Relaxed crystal structures

HfZnAl2 (Cmcm), relaxed in r2SCAN:
{"group": "Cmcm", "cell": {"a": 3.907, "b": 10.131, "c": 6.741}, "sites": [["Hf", "4c", 0, 0.062, 0.25], ["Zn", "4c", 0, 0.7726, 0.25], ["Al", "8f", 0, 0.3766, 0.0593]]}

Hf4CdZn (Cmmm), relaxed in r2SCAN:
{"group": "Cmmm", "cell": {"a": 4.635, "b": 11.515, "c": 4.639}, "sites": [["Hf", "4i", 0, 0.3368, 0], ["Hf", "4j", 0, 0.1628, 0.5], ["Cd", "2a", 0, 0, 0], ["Zn", "2c", 0.5, 0, 0.5]]}

Hf4PdCu (Cmmm), relaxed in PBEsol:
{"group": "Cmmm", "cell": {"a": 4.465, "b": 11.161, "c": 4.461}, "sites": [["Hf", "4i", 0, 0.3431, 0], ["Hf", "4j", 0, 0.1585, 0.5], ["Pd", "2a", 0, 0, 0], ["Cu", "2c", 0.5, 0, 0.5]]}
